Relaxed structures from a DFT study of Al at the Σ11 (332)[1-10] symmetric tilt grain boundary in fcc Cu

They can include metastable forms and reference structures, such as a clean host or a free molecule. Learned potentials proposed many of the starting structures, and made any amorphous part.

A slab (AlCu247), relaxed in r2SCAN with the first 40 atoms held:
248
Lattice="10.1135 0 0 5.0567 11.8591 0 0 0 36.2" pbc="T T F"
Cu 3.795 3.041 16.538
Cu 6.323 3.041 16.538
Cu 8.852 3.041 16.538
Cu 11.379 3.041 16.538
Cu 2.531 0.816 16.65
Cu 5.059 0.816 16.65
Cu 7.587 0.816 16.65
Cu 10.115 0.816 16.65
Cu 6.323 10.397 17.02
Cu 8.852 10.397 17.02
Cu 11.379 10.397 17.02
Cu 13.908 10.397 17.02
Cu 3.795 6.149 17.54
Cu 6.323 6.149 17.54
Cu 8.852 6.149 17.54
Cu 11.379 6.149 17.54
Cu 5.059 8.313 17.496
Cu 7.587 8.313 17.496
Cu 10.115 8.313 17.496
Cu 12.644 8.313 17.496
Cu 1.266 0.22 18.663
Cu 3.795 0.22 18.663
Cu 6.323 0.22 18.663
Cu 8.852 0.22 18.663
Cu 2.531 2.384 18.707
Cu 5.059 2.384 18.707
Cu 7.587 2.384 18.707
Cu 10.115 2.384 18.707
Cu 3.795 4.467 19.183
Cu 6.323 4.467 19.183
Cu 8.852 4.467 19.183
Cu 11.379 4.467 19.183
Cu 5.059 6.745 19.553
Cu 7.587 6.745 19.553
Cu 10.115 6.745 19.553
Cu 12.644 6.745 19.553
Cu 6.323 8.971 19.665
Cu 8.852 8.971 19.665
Cu 11.379 8.971 19.665
Cu 13.908 8.971 19.665
Cu 6.32 11.564 6.495
Cu 8.849 11.564 6.495
Cu 11.377 11.563 6.495
Cu 13.905 11.563 6.495
Cu 5.056 9.449 6.797
Cu 7.585 9.449 6.797
Cu 10.113 9.448 6.796
Cu 12.641 9.448 6.796
Cu 3.792 7.312 7.147
Cu 6.321 7.311 7.147
Cu 8.849 7.311 7.147
Cu 11.377 7.312 7.147
Cu 2.528 5.166 7.499
Cu 5.056 5.166 7.499
Cu 7.585 5.166 7.499
Cu 10.113 5.166 7.499
Cu 11.378 3.021 7.85
Cu 3.793 3.021 7.85
Cu 6.321 3.021 7.85
Cu 8.85 3.021 7.85
Cu 2.528 0.906 8.238
Cu 5.057 0.906 8.238
Cu 7.585 0.906 8.238
Cu 10.113 0.906 8.238
Cu 6.322 10.575 8.7
Cu 8.85 10.575 8.7
Cu 11.379 10.575 8.7
Cu 13.907 10.575 8.7
Cu 5.058 8.391 9.038
Cu 7.587 8.391 9.039
Cu 10.115 8.391 9.038
Cu 12.643 8.391 9.038
Cu 3.794 6.22 9.393
Cu 6.322 6.22 9.393
Cu 8.85 6.22 9.393
Cu 11.379 6.22 9.393
Cu 2.53 4.053 9.755
Cu 5.059 4.053 9.755
Cu 7.587 4.053 9.755
Cu 10.116 4.053 9.755
Cu 1.267 1.911 10.167
Cu 3.795 1.911 10.167
Cu 6.324 1.911 10.167
Cu 8.852 1.911 10.167
Cu 5.061 11.65 10.591
Cu 7.589 11.65 10.591
Cu 10.117 11.65 10.591
Cu 12.646 11.65 10.591
Cu 6.325 9.475 10.936
Cu 8.853 9.475 10.936
Cu 11.382 9.475 10.936
Cu 13.91 9.475 10.936
Cu 5.061 7.299 11.288
Cu 7.589 7.298 11.287
Cu 10.117 7.299 11.287
Cu 12.646 7.299 11.287
Cu 3.797 5.126 11.655
Cu 6.325 5.126 11.655
Cu 8.853 5.126 11.654
Cu 11.382 5.126 11.654
Cu 2.531 2.976 12.062
Cu 5.059 2.976 12.063
Cu 7.588 2.976 12.062
Cu 10.116 2.976 12.063
Cu 1.265 0.862 12.523
Cu 3.794 0.862 12.523
Cu 6.322 0.862 12.523
Cu 8.85 0.862 12.523
Cu 5.057 10.547 12.851
Cu 7.586 10.547 12.851
Cu 10.114 10.547 12.851
Cu 12.642 10.547 12.851
Cu 3.792 8.379 13.188
Cu 6.321 8.379 13.188
Cu 8.849 8.379 13.187
Cu 11.377 8.379 13.187
Cu 5.057 6.207 13.546
Cu 7.585 6.207 13.546
Cu 10.113 6.208 13.545
Cu 12.642 6.208 13.546
Cu 3.793 4.03 13.945
Cu 6.322 4.03 13.945
Cu 8.85 4.03 13.945
Cu 11.379 4.03 13.945
Cu 2.53 1.956 14.467
Cu 5.058 1.956 14.467
Cu 7.586 1.956 14.467
Cu 10.115 1.956 14.467
Cu 6.323 11.606 14.767
Cu 8.852 11.606 14.766
Cu 11.38 11.606 14.766
Cu 13.908 11.606 14.767
Cu 5.059 9.427 15.11
Cu 7.587 9.428 15.109
Cu 10.115 9.428 15.109
Cu 12.643 9.427 15.11
Cu 3.795 7.3 15.44
Cu 6.324 7.301 15.439
Cu 8.852 7.301 15.44
Cu 11.38 7.301 15.44
Cu 2.531 5.069 15.776
Cu 5.059 5.069 15.775
Cu 7.588 5.069 15.776
Cu 10.116 5.069 15.775
Cu 5.059 10.999 20.429
Cu 7.588 10.999 20.43
Cu 10.116 10.999 20.429
Cu 12.645 10.999 20.429
Cu 1.268 1.37 20.763
Cu 3.797 1.371 20.765
Cu 6.325 1.371 20.765
Cu 8.853 1.371 20.762
Cu 2.532 3.498 21.094
Cu 5.06 3.498 21.095
Cu 7.588 3.498 21.094
Cu 10.116 3.498 21.093
Cu 3.797 5.677 21.436
Cu 6.324 5.677 21.435
Cu 8.852 5.677 21.435
Cu 11.381 5.677 21.435
Cu 5.06 7.888 21.735
Cu 7.588 7.889 21.734
Cu 10.116 7.889 21.733
Cu 12.646 7.888 21.733
Cu 6.323 9.962 22.261
Cu 8.852 9.962 22.261
Cu 11.38 9.962 22.26
Cu 13.908 9.962 22.261
Cu 2.53 0.28 22.661
Cu 5.058 0.279 22.662
Cu 7.587 0.28 22.661
Cu 10.115 0.279 22.661
Cu 1.265 2.448 23.013
Cu 3.793 2.45 23.018
Cu 6.321 2.45 23.019
Cu 8.85 2.448 23.014
Cu 2.531 4.619 23.351
Cu 5.059 4.618 23.354
Cu 7.586 4.619 23.351
Cu 10.115 4.618 23.35
Cu 3.796 6.793 23.678
Cu 6.322 6.793 23.678
Cu 8.851 6.794 23.675
Cu 11.38 6.794 23.675
Cu 5.06 8.908 24.142
Cu 7.588 8.907 24.141
Cu 10.117 8.908 24.142
Cu 12.645 8.907 24.142
Cu 6.326 11.058 24.554
Cu 8.854 11.058 24.553
Cu 11.383 11.058 24.553
Cu 13.911 11.058 24.554
Cu 2.532 1.372 24.921
Cu 5.062 1.371 24.922
Cu 7.591 1.371 24.921
Cu 10.118 1.371 24.921
Cu 3.798 3.546 25.269
Cu 6.327 3.546 25.27
Cu 8.854 3.545 25.259
Cu 11.384 3.545 25.259
Cu 2.535 5.722 25.607
Cu 5.062 5.721 25.614
Cu 7.589 5.722 25.608
Cu 10.119 5.725 25.604
Cu 3.797 7.842 26.036
Cu 6.325 7.841 26.036
Cu 8.853 7.84 26.036
Cu 11.383 7.84 26.035
Cu 5.061 9.982 26.45
Cu 7.589 9.982 26.451
Cu 10.117 9.982 26.452
Cu 12.645 9.982 26.451
Cu 1.265 0.295 26.818
Cu 3.794 0.292 26.816
Cu 6.325 0.292 26.816
Cu 8.854 0.295 26.818
Cu 2.531 2.467 27.171
Cu 5.06 2.466 27.171
Cu 7.59 2.468 27.17
Cu 10.117 2.479 27.175
Cu 3.794 4.648 27.506
Cu 6.327 4.648 27.506
Cu 8.856 4.648 27.494
Cu 11.378 4.648 27.494
Cu 5.059 6.838 27.965
Cu 7.587 6.831 27.965
Cu 10.116 6.832 27.962
Cu 12.645 6.831 27.963
Cu 6.325 8.948 28.354
Cu 8.853 8.942 28.356
Cu 11.38 8.942 28.357
Cu 13.907 8.948 28.355
Cu 5.059 11.091 28.705
Cu 7.59 11.091 28.705
Cu 10.116 11.089 28.705
Cu 12.642 11.091 28.706
Cu 1.272 1.376 29.074
Cu 3.799 1.379 29.06
Cu 6.321 1.379 29.06
Cu 8.848 1.377 29.073
Cu 2.537 3.519 29.428
Cu 5.06 3.52 29.41
Cu 7.582 3.519 29.427
Al 10.117 3.495 29.57
Cu 3.798 5.637 29.711
Cu 6.32 5.638 29.711
Cu 8.852 5.641 29.722
Cu 11.38 5.64 29.722

A slab (AlCu247), relaxed in r2SCAN with the first 40 atoms held:
248
Lattice="10.1135 0 0 5.0567 11.8591 0 0 0 36.2" pbc="T T F"
Cu 3.795 3.041 16.538
Cu 6.323 3.041 16.538
Cu 8.852 3.041 16.538
Cu 11.379 3.041 16.538
Cu 2.531 0.816 16.65
Cu 5.059 0.816 16.65
Cu 7.587 0.816 16.65
Cu 10.115 0.816 16.65
Cu 6.323 10.397 17.02
Cu 8.852 10.397 17.02
Cu 11.379 10.397 17.02
Cu 13.908 10.397 17.02
Cu 3.795 6.149 17.54
Cu 6.323 6.149 17.54
Cu 8.852 6.149 17.54
Cu 11.379 6.149 17.54
Cu 5.059 8.313 17.496
Cu 7.587 8.313 17.496
Cu 10.115 8.313 17.496
Cu 12.644 8.313 17.496
Cu 1.266 0.22 18.663
Cu 3.795 0.22 18.663
Cu 6.323 0.22 18.663
Cu 8.852 0.22 18.663
Cu 2.531 2.384 18.707
Cu 5.059 2.384 18.707
Cu 7.587 2.384 18.707
Cu 10.115 2.384 18.707
Cu 3.795 4.467 19.183
Cu 6.323 4.467 19.183
Cu 8.852 4.467 19.183
Cu 11.379 4.467 19.183
Cu 5.059 6.745 19.553
Cu 7.587 6.745 19.553
Cu 10.115 6.745 19.553
Cu 12.644 6.745 19.553
Cu 6.323 8.971 19.665
Cu 8.852 8.971 19.665
Cu 11.379 8.971 19.665
Cu 13.908 8.971 19.665
Cu 6.319 11.564 6.495
Cu 8.847 11.564 6.495
Cu 11.375 11.564 6.495
Cu 13.904 11.564 6.495
Cu 5.054 9.449 6.797
Cu 7.583 9.448 6.797
Cu 10.111 9.448 6.797
Cu 12.64 9.449 6.797
Cu 3.791 7.311 7.148
Cu 6.319 7.311 7.147
Cu 8.847 7.311 7.147
Cu 11.376 7.311 7.148
Cu 2.526 5.165 7.499
Cu 5.055 5.165 7.5
Cu 7.583 5.165 7.5
Cu 10.111 5.165 7.499
Cu 3.791 3.021 7.851
Cu 6.32 3.021 7.851
Cu 8.848 3.021 7.851
Cu 11.376 3.021 7.851
Cu 2.527 0.906 8.239
Cu 5.055 0.906 8.239
Cu 7.583 0.906 8.239
Cu 10.112 0.906 8.239
Cu 6.32 10.575 8.701
Cu 8.848 10.575 8.701
Cu 11.377 10.575 8.701
Cu 13.905 10.575 8.701
Cu 5.056 8.391 9.039
Cu 7.585 8.391 9.039
Cu 10.113 8.391 9.039
Cu 12.642 8.391 9.039
Cu 3.792 6.219 9.393
Cu 6.32 6.219 9.393
Cu 8.848 6.219 9.393
Cu 11.377 6.219 9.393
Cu 2.529 4.052 9.755
Cu 5.057 4.052 9.755
Cu 7.585 4.052 9.755
Cu 10.114 4.052 9.755
Cu 1.265 1.911 10.168
Cu 3.793 1.911 10.167
Cu 6.322 1.911 10.167
Cu 8.85 1.911 10.167
Cu 5.059 11.65 10.591
Cu 7.587 11.65 10.591
Cu 10.116 11.65 10.591
Cu 12.644 11.65 10.591
Cu 6.323 9.474 10.937
Cu 8.851 9.474 10.937
Cu 11.38 9.474 10.936
Cu 13.909 9.474 10.936
Cu 5.059 7.298 11.288
Cu 7.588 7.298 11.288
Cu 10.116 7.298 11.287
Cu 12.644 7.298 11.287
Cu 3.795 5.125 11.655
Cu 6.324 5.125 11.655
Cu 8.852 5.126 11.655
Cu 11.38 5.126 11.655
Cu 2.53 2.976 12.063
Cu 5.058 2.976 12.063
Cu 7.586 2.976 12.063
Cu 10.114 2.976 12.063
Cu 1.264 0.862 12.524
Cu 3.792 0.862 12.524
Cu 6.321 0.861 12.523
Cu 8.849 0.861 12.524
Cu 5.056 10.547 12.852
Cu 7.584 10.547 12.852
Cu 10.113 10.546 12.851
Cu 12.641 10.546 12.851
Cu 3.791 8.378 13.188
Cu 6.319 8.378 13.188
Cu 8.848 8.378 13.188
Cu 11.376 8.378 13.187
Cu 5.055 6.207 13.546
Cu 7.584 6.207 13.546
Cu 10.112 6.207 13.546
Cu 12.64 6.207 13.546
Cu 3.793 4.03 13.946
Cu 6.321 4.03 13.945
Cu 8.849 4.03 13.946
Cu 11.378 4.03 13.945
Cu 2.529 1.956 14.468
Cu 5.057 1.956 14.467
Cu 7.585 1.956 14.467
Cu 10.114 1.956 14.468
Cu 6.322 11.606 14.768
Cu 8.851 11.606 14.767
Cu 11.379 11.605 14.766
Cu 13.907 11.605 14.767
Cu 5.058 9.427 15.109
Cu 7.587 9.427 15.11
Cu 10.115 9.427 15.109
Cu 12.642 9.427 15.109
Cu 3.794 7.3 15.439
Cu 6.323 7.3 15.439
Cu 8.851 7.3 15.439
Cu 11.38 7.301 15.44
Cu 2.53 5.069 15.776
Cu 5.059 5.069 15.776
Cu 7.587 5.069 15.776
Cu 10.116 5.069 15.775
Cu 5.059 10.999 20.43
Cu 7.587 10.999 20.43
Cu 10.116 10.999 20.429
Cu 12.643 10.999 20.428
Cu 1.267 1.368 20.76
Cu 3.795 1.37 20.764
Cu 6.324 1.371 20.767
Cu 8.853 1.37 20.764
Cu 2.531 3.498 21.094
Cu 5.059 3.497 21.094
Cu 7.587 3.497 21.094
Cu 10.115 3.498 21.094
Cu 3.796 5.676 21.437
Cu 6.324 5.676 21.436
Cu 8.851 5.676 21.436
Cu 11.38 5.676 21.435
Cu 5.059 7.887 21.735
Cu 7.586 7.887 21.735
Cu 10.114 7.886 21.735
Cu 12.644 7.886 21.735
Cu 6.322 9.961 22.259
Cu 8.85 9.961 22.259
Cu 11.378 9.959 22.26
Cu 13.906 9.96 22.259
Cu 2.528 0.278 22.662
Cu 5.056 0.278 22.66
Cu 7.584 0.278 22.66
Cu 10.112 0.278 22.663
Cu 1.263 2.444 23.005
Cu 3.79 2.449 23.015
Cu 8.848 2.448 23.016
Cu 6.319 2.451 23.021
Cu 2.528 4.619 23.352
Cu 5.057 4.617 23.353
Cu 7.584 4.617 23.353
Cu 10.113 4.618 23.352
Cu 3.794 6.792 23.679
Cu 6.32 6.792 23.681
Cu 8.847 6.792 23.679
Cu 11.377 6.792 23.678
Cu 5.058 8.907 24.141
Cu 7.585 8.907 24.141
Cu 10.113 8.905 24.142
Cu 12.643 8.905 24.142
Cu 6.323 11.057 24.55
Cu 8.852 11.056 24.553
Cu 11.379 11.055 24.551
Cu 13.907 11.056 24.552
Cu 2.53 1.371 24.921
Cu 5.058 1.371 24.919
Cu 7.587 1.371 24.919
Cu 10.116 1.371 24.921
Cu 11.38 3.536 25.246
Cu 3.793 3.544 25.265
Cu 6.323 3.547 25.273
Cu 8.853 3.544 25.265
Cu 2.532 5.722 25.61
Cu 5.059 5.72 25.614
Cu 7.586 5.72 25.614
Cu 10.113 5.722 25.61
Cu 3.796 7.841 26.038
Cu 6.322 7.841 26.038
Cu 8.848 7.84 26.038
Cu 11.378 7.841 26.036
Cu 5.058 9.983 26.45
Cu 7.584 9.984 26.45
Cu 10.114 9.98 26.453
Cu 12.641 9.98 26.453
Cu 1.263 0.293 26.812
Cu 3.791 0.292 26.813
Cu 6.32 0.291 26.813
Cu 8.849 0.292 26.813
Cu 2.527 2.468 27.172
Cu 5.056 2.464 27.171
Cu 7.586 2.464 27.17
Cu 10.114 2.468 27.172
Cu 3.794 4.646 27.502
Cu 6.32 4.648 27.511
Cu 8.847 4.646 27.503
Cu 11.377 4.64 27.475
Cu 5.056 6.833 27.971
Cu 7.582 6.834 27.971
Cu 10.113 6.835 27.974
Cu 12.639 6.834 27.973
Cu 11.376 8.947 28.362
Cu 6.319 8.952 28.354
Cu 8.844 8.951 28.354
Cu 13.908 8.951 28.354
Cu 5.055 11.099 28.706
Cu 7.583 11.099 28.706
Cu 10.112 11.094 28.705
Cu 12.639 11.094 28.705
Cu 1.263 1.386 29.059
Cu 3.794 1.382 29.059
Cu 6.32 1.38 29.058
Cu 8.845 1.382 29.059
Cu 2.527 3.522 29.421
Cu 5.056 3.519 29.413
Cu 7.582 3.519 29.413
Cu 10.111 3.522 29.419
Cu 3.787 5.635 29.731
Cu 6.319 5.632 29.716
Cu 8.85 5.636 29.732
Al 11.376 5.666 29.808

A slab (Cu248), relaxed in r2SCAN with the first 40 atoms held:
248
Lattice="10.1135 0 0 5.0567 11.8591 0 0 0 36.2" pbc="T T F"
Cu 3.795 3.041 16.538
Cu 6.323 3.041 16.538
Cu 8.852 3.041 16.538
Cu 11.379 3.041 16.538
Cu 2.531 0.816 16.65
Cu 5.059 0.816 16.65
Cu 7.587 0.816 16.65
Cu 10.115 0.816 16.65
Cu 6.323 10.397 17.02
Cu 8.852 10.397 17.02
Cu 11.379 10.397 17.02
Cu 13.908 10.397 17.02
Cu 3.795 6.149 17.54
Cu 6.323 6.149 17.54
Cu 8.852 6.149 17.54
Cu 11.379 6.149 17.54
Cu 5.059 8.313 17.496
Cu 7.587 8.313 17.496
Cu 10.115 8.313 17.496
Cu 12.644 8.313 17.496
Cu 1.266 0.22 18.663
Cu 3.795 0.22 18.663
Cu 6.323 0.22 18.663
Cu 8.852 0.22 18.663
Cu 2.531 2.384 18.707
Cu 5.059 2.384 18.707
Cu 7.587 2.384 18.707
Cu 10.115 2.384 18.707
Cu 3.795 4.467 19.183
Cu 6.323 4.467 19.183
Cu 8.852 4.467 19.183
Cu 11.379 4.467 19.183
Cu 5.059 6.745 19.553
Cu 7.587 6.745 19.553
Cu 10.115 6.745 19.553
Cu 12.644 6.745 19.553
Cu 6.323 8.971 19.665
Cu 8.852 8.971 19.665
Cu 11.379 8.971 19.665
Cu 13.908 8.971 19.665
Cu 6.318 11.56 6.494
Cu 8.846 11.56 6.494
Cu 11.374 11.56 6.494
Cu 13.903 11.56 6.494
Cu 5.054 9.445 6.796
Cu 7.582 9.445 6.796
Cu 10.111 9.445 6.796
Cu 12.639 9.445 6.796
Cu 3.79 7.308 7.146
Cu 6.319 7.308 7.146
Cu 8.847 7.308 7.146
Cu 11.375 7.308 7.146
Cu 2.526 5.162 7.498
Cu 5.054 5.162 7.498
Cu 7.583 5.162 7.498
Cu 10.111 5.162 7.498
Cu 3.791 3.018 7.849
Cu 6.319 3.017 7.849
Cu 8.848 3.018 7.849
Cu 11.376 3.018 7.849
Cu 2.526 0.903 8.238
Cu 5.055 0.903 8.238
Cu 7.583 0.903 8.238
Cu 10.111 0.903 8.238
Cu 6.32 10.572 8.7
Cu 8.848 10.572 8.7
Cu 11.377 10.572 8.7
Cu 13.905 10.572 8.7
Cu 5.056 8.388 9.037
Cu 7.585 8.388 9.038
Cu 10.113 8.388 9.038
Cu 12.641 8.388 9.038
Cu 3.792 6.216 9.392
Cu 6.32 6.216 9.392
Cu 8.848 6.216 9.392
Cu 11.377 6.216 9.392
Cu 2.529 4.05 9.754
Cu 5.057 4.05 9.754
Cu 7.585 4.05 9.754
Cu 10.114 4.05 9.754
Cu 1.265 1.909 10.167
Cu 3.794 1.909 10.167
Cu 6.322 1.909 10.167
Cu 8.85 1.909 10.167
Cu 5.059 11.647 10.59
Cu 7.587 11.647 10.59
Cu 10.116 11.647 10.59
Cu 12.644 11.647 10.59
Cu 6.323 9.472 10.935
Cu 8.852 9.472 10.935
Cu 11.38 9.472 10.935
Cu 13.908 9.472 10.935
Cu 5.059 7.296 11.287
Cu 7.588 7.296 11.287
Cu 10.116 7.296 11.287
Cu 12.644 7.296 11.287
Cu 3.795 5.123 11.654
Cu 6.324 5.123 11.654
Cu 8.852 5.123 11.654
Cu 11.38 5.123 11.654
Cu 2.529 2.974 12.062
Cu 5.058 2.974 12.062
Cu 7.586 2.974 12.062
Cu 10.114 2.974 12.062
Cu 1.264 0.859 12.523
Cu 3.792 0.859 12.523
Cu 6.321 0.859 12.523
Cu 8.849 0.859 12.523
Cu 5.056 10.545 12.85
Cu 7.584 10.545 12.85
Cu 10.113 10.545 12.85
Cu 12.641 10.545 12.85
Cu 3.791 8.377 13.187
Cu 6.319 8.377 13.187
Cu 8.848 8.377 13.187
Cu 11.376 8.377 13.187
Cu 5.056 6.205 13.545
Cu 7.584 6.205 13.545
Cu 10.113 6.205 13.545
Cu 12.641 6.205 13.545
Cu 3.793 4.028 13.945
Cu 6.321 4.028 13.945
Cu 8.85 4.028 13.945
Cu 11.378 4.028 13.945
Cu 2.529 1.955 14.467
Cu 5.057 1.955 14.467
Cu 7.586 1.955 14.467
Cu 10.114 1.955 14.467
Cu 6.322 11.604 14.767
Cu 8.851 11.604 14.766
Cu 11.379 11.604 14.766
Cu 13.907 11.604 14.767
Cu 5.058 9.427 15.109
Cu 7.586 9.427 15.109
Cu 10.115 9.426 15.109
Cu 12.643 9.427 15.109
Cu 3.795 7.3 15.439
Cu 6.323 7.3 15.439
Cu 8.851 7.3 15.439
Cu 11.38 7.3 15.439
Cu 2.53 5.068 15.776
Cu 5.059 5.068 15.775
Cu 7.587 5.068 15.776
Cu 10.116 5.068 15.775
Cu 5.059 10.999 20.428
Cu 7.588 10.999 20.428
Cu 10.116 10.999 20.428
Cu 12.644 10.998 20.428
Cu 1.267 1.371 20.764
Cu 3.796 1.371 20.764
Cu 6.324 1.371 20.764
Cu 8.852 1.371 20.764
Cu 2.531 3.498 21.094
Cu 5.059 3.498 21.095
Cu 7.587 3.498 21.094
Cu 10.116 3.498 21.095
Cu 3.795 5.676 21.437
Cu 6.323 5.676 21.437
Cu 8.852 5.676 21.437
Cu 11.38 5.676 21.437
Cu 5.059 7.886 21.736
Cu 7.587 7.886 21.736
Cu 10.115 7.886 21.736
Cu 12.644 7.886 21.736
Cu 6.322 9.96 22.258
Cu 8.851 9.96 22.258
Cu 11.379 9.96 22.258
Cu 13.908 9.96 22.259
Cu 2.529 0.278 22.658
Cu 5.057 0.278 22.658
Cu 7.586 0.278 22.658
Cu 10.114 0.278 22.658
Cu 1.264 2.449 23.017
Cu 3.793 2.449 23.017
Cu 6.321 2.449 23.016
Cu 8.849 2.449 23.017
Cu 2.529 4.617 23.353
Cu 5.058 4.617 23.353
Cu 7.586 4.617 23.353
Cu 10.115 4.617 23.353
Cu 3.794 6.791 23.68
Cu 6.322 6.791 23.68
Cu 8.851 6.791 23.68
Cu 11.379 6.791 23.68
Cu 5.06 8.906 24.141
Cu 7.588 8.906 24.141
Cu 10.116 8.906 24.141
Cu 12.645 8.906 24.141
Cu 6.326 11.055 24.55
Cu 8.854 11.055 24.55
Cu 11.382 11.055 24.55
Cu 13.911 11.055 24.55
Cu 2.533 1.369 24.917
Cu 5.061 1.369 24.917
Cu 7.59 1.369 24.917
Cu 10.118 1.369 24.917
Cu 3.797 3.545 25.268
Cu 6.326 3.545 25.268
Cu 8.854 3.545 25.268
Cu 11.382 3.545 25.268
Cu 2.533 5.72 25.613
Cu 5.061 5.72 25.613
Cu 7.59 5.72 25.613
Cu 10.118 5.72 25.613
Cu 3.796 7.841 26.037
Cu 6.325 7.841 26.037
Cu 8.853 7.841 26.037
Cu 11.381 7.841 26.037
Cu 5.06 9.982 26.45
Cu 7.588 9.982 26.45
Cu 10.116 9.982 26.449
Cu 12.645 9.982 26.449
Cu 1.266 0.29 26.812
Cu 3.794 0.29 26.812
Cu 6.323 0.29 26.812
Cu 8.851 0.29 26.812
Cu 2.53 2.461 27.166
Cu 5.059 2.461 27.166
Cu 7.588 2.461 27.166
Cu 10.116 2.461 27.166
Cu 3.794 4.645 27.504
Cu 6.323 4.645 27.503
Cu 8.851 4.645 27.504
Cu 11.379 4.645 27.504
Cu 5.058 6.836 27.965
Cu 7.586 6.836 27.966
Cu 10.115 6.836 27.966
Cu 12.643 6.836 27.965
Cu 6.322 8.95 28.354
Cu 8.851 8.95 28.354
Cu 11.379 8.95 28.354
Cu 13.907 8.95 28.354
Cu 5.057 11.095 28.706
Cu 7.586 11.095 28.706
Cu 10.114 11.095 28.705
Cu 12.642 11.095 28.705
Cu 1.265 1.381 29.06
Cu 3.793 1.382 29.058
Cu 6.322 1.382 29.058
Cu 8.85 1.382 29.058
Cu 2.529 3.518 29.408
Cu 5.057 3.519 29.407
Cu 7.586 3.519 29.407
Cu 10.114 3.519 29.408
Cu 3.793 5.634 29.709
Cu 6.321 5.634 29.709
Cu 8.85 5.634 29.709
Cu 11.378 5.634 29.709
